Relaxed structures: Pnma Co2Si(001) on F-43m AlSb(110)

3 cells of Co2Si(001) on 2 of AlSb(110), with [1-10] along [001]; the film is strained by +4.9% and −2.7% in the plane and −0.2% along its normal. The learned potential PET-MAD placed the film on the substrate, for up to three pairs of terminations. DFT then relaxed up to 6 Å on each side of the interface, with the rest of the substrate held and the rest of the film rigid, and the same atoms of each slab alone.

The interface (22 Al, 48 Co, 22 Sb and 24 Si atoms), relaxed in r2SCAN+rVV10:
116
Lattice="0 6.1652 0 -8.7189 0 0 0 0 50.4" pbc="T T F"
Sb -6.543 1.735 7.043
Sb -2.184 1.735 7.043
Al -4.366 0.486 7.853
Al -0.007 0.486 7.853
Al -6.537 3.056 9.371
Al -2.177 3.056 9.371
Sb -8.717 4.606 9.509
Sb -4.357 4.606 9.509
Sb -6.538 1.57 11.624
Sb -2.178 1.57 11.624
Al -4.36 0.02 11.669
Al -0.001 0.02 11.669
Al -6.539 3.083 13.826
Al -2.18 3.083 13.826
Sb -4.359 4.624 13.826
Sb 0 4.624 13.826
Al -4.359 0 16.006
Al 0 0 16.006
Sb -6.539 1.541 16.006
Sb -2.18 1.541 16.006
Al -6.539 3.083 18.185
Al -2.18 3.083 18.185
Sb -4.359 4.624 18.185
Sb 0 4.624 18.185
Al -4.359 0 20.365
Al 0 0 20.365
Sb -6.539 1.541 20.365
Sb -2.18 1.541 20.365
Al -6.539 3.083 22.545
Al -2.18 3.083 22.545
Sb -4.359 4.624 22.545
Sb 0 4.624 22.545
Al -8.69 0.013 24.709
Sb -6.517 1.534 24.706
Sb -2.182 1.484 24.667
Al -4.363 6.136 24.749
Al -2.108 3.076 26.756
Al -6.55 3.155 26.801
Sb -4.304 4.605 26.944
Sb -0.011 4.674 26.897
Sb -6.325 1.609 29.009
Sb -2.391 2.096 29.209
Al -4.617 5.757 29.335
Al -8.523 4.891 29.576
Co -4.337 1.746 30.552
Co -6.814 5.898 30.596
Co -1.118 3.491 30.743
Si -5.46 3.657 30.929
Si -2.367 5.326 30.949
Si -8.32 1.495 30.958
Co -1.894 1.33 31.566
Co -4.534 5.593 31.648
Co -7.586 3.598 31.653
Co -0.296 5.628 32.013
Co -3.272 3.497 32.108
Co -6.184 1.555 32.186
Si -3.968 1.455 32.836
Si -6.83 5.62 32.854
Si -1.126 3.621 32.969
Co -8.499 1.708 33.167
Co -5.541 3.726 33.194
Co -2.562 5.708 33.193
Co -2.15 1.956 34.062
Co -7.949 4.075 34.061
Co -5.008 6.084 34.073
Si -0.766 0.1 34.364
Si -6.646 2.185 34.378
Si -3.702 4.191 34.367
Co -7.323 0.117 35.108
Co -4.441 2.15 35.109
Co -1.535 4.222 35.146
Co -2.976 0.104 35.607
Co -0.077 2.165 35.596
Co -5.887 4.216 35.602
Si -5.16 0.111 36.338
Si -2.254 2.166 36.338
Si -8.067 4.221 36.338
Co -6.497 1.995 36.643
Co -3.59 4.05 36.643
Co -0.684 6.105 36.643
Co -4.068 1.65 37.543
Co -1.162 3.705 37.543
Co -6.974 5.76 37.543
Si -8.308 1.478 37.849
Si -5.402 3.533 37.849
Si -2.496 5.588 37.849
Co -1.761 1.468 38.577
Co -7.574 3.523 38.577
Co -4.668 5.578 38.577
Co -6.12 1.464 39.045
Co -3.213 3.519 39.045
Co -0.307 5.574 39.045
Si -3.963 1.496 39.819
Si -1.057 3.551 39.819
Si -6.87 5.606 39.819
Co -8.441 1.661 40.122
Co -5.535 3.716 40.122
Co -2.628 5.771 40.122
Co -2.136 1.993 40.967
Co -7.949 4.048 40.967
Co -5.042 6.104 40.967
Si -0.762 0.051 41.238
Si -6.575 2.106 41.238
Si -3.669 4.161 41.238
Co -7.326 0.082 42.118
Co -4.419 2.137 42.118
Co -1.513 4.192 42.118
Co -2.988 0.114 42.499
Co -0.081 2.169 42.499
Co -5.894 4.224 42.499
Si -5.21 0.173 43.24
Si -2.303 2.228 43.24
Si -8.116 4.283 43.24
Co -0.768 0.058 43.421
Co -6.58 2.113 43.421
Co -3.674 4.168 43.421

The strained slab of Pnma Co2Si(001) alone (48 Co and 24 Si atoms), relaxed in r2SCAN+rVV10:
72
Lattice="0 6.1652 0 -8.7189 0 0 0 0 25.92" pbc="T T F"
Co -4.036 1.597 6.583
Co -1.129 3.651 6.583
Co -6.941 5.707 6.583
Si -8.319 1.489 6.769
Si -5.413 3.544 6.769
Si -2.506 5.599 6.77
Co -1.789 1.502 7.557
Co -7.601 3.557 7.557
Co -4.695 5.612 7.557
Co -6.179 1.544 7.872
Co -3.272 3.598 7.871
Co -0.366 5.654 7.871
Si -3.998 1.543 8.775
Si -1.092 3.599 8.775
Si -6.904 5.654 8.775
Co -8.441 1.66 9.06
Co -5.535 3.715 9.06
Co -2.628 5.769 9.061
Co -2.127 1.98 9.938
Co -7.939 4.036 9.938
Co -5.033 6.09 9.938
Si -0.789 0.088 10.215
Si -6.602 2.143 10.215
Si -3.696 4.197 10.215
Co -7.343 0.11 10.993
Co -4.436 2.164 10.993
Co -1.53 4.22 10.993
Co -2.98 0.104 11.471
Co -0.074 2.159 11.471
Co -5.887 4.214 11.471
Si -5.165 0.113 12.206
Si -2.259 2.168 12.206
Si -8.071 4.223 12.206
Co -6.501 1.997 12.511
Co -3.595 4.052 12.511
Co -0.689 6.107 12.511
Co -4.072 1.652 13.411
Co -1.166 3.707 13.411
Co -6.979 5.762 13.411
Si -8.313 1.48 13.718
Si -5.407 3.535 13.718
Si -2.5 5.59 13.718
Co -1.766 1.471 14.445
Co -7.579 3.526 14.445
Co -4.672 5.581 14.445
Co -6.124 1.467 14.913
Co -3.218 3.522 14.913
Co -0.311 5.577 14.913
Si -3.968 1.499 15.687
Si -1.062 3.554 15.687
Si -6.874 5.609 15.687
Co -8.445 1.664 15.99
Co -5.539 3.719 15.99
Co -2.633 5.774 15.99
Co -2.141 1.996 16.835
Co -7.953 4.051 16.835
Co -5.047 6.106 16.835
Si -0.767 0.053 17.106
Si -6.58 2.108 17.106
Si -3.673 4.163 17.106
Co -7.33 0.085 17.986
Co -4.424 2.14 17.986
Co -1.518 4.195 17.986
Co -2.992 0.117 18.367
Co -0.086 2.172 18.367
Co -5.899 4.227 18.367
Si -5.214 0.175 19.108
Si -2.308 2.23 19.108
Si -8.121 4.285 19.108
Co -0.772 0.06 19.289
Co -6.585 2.115 19.289
Co -3.679 4.17 19.289
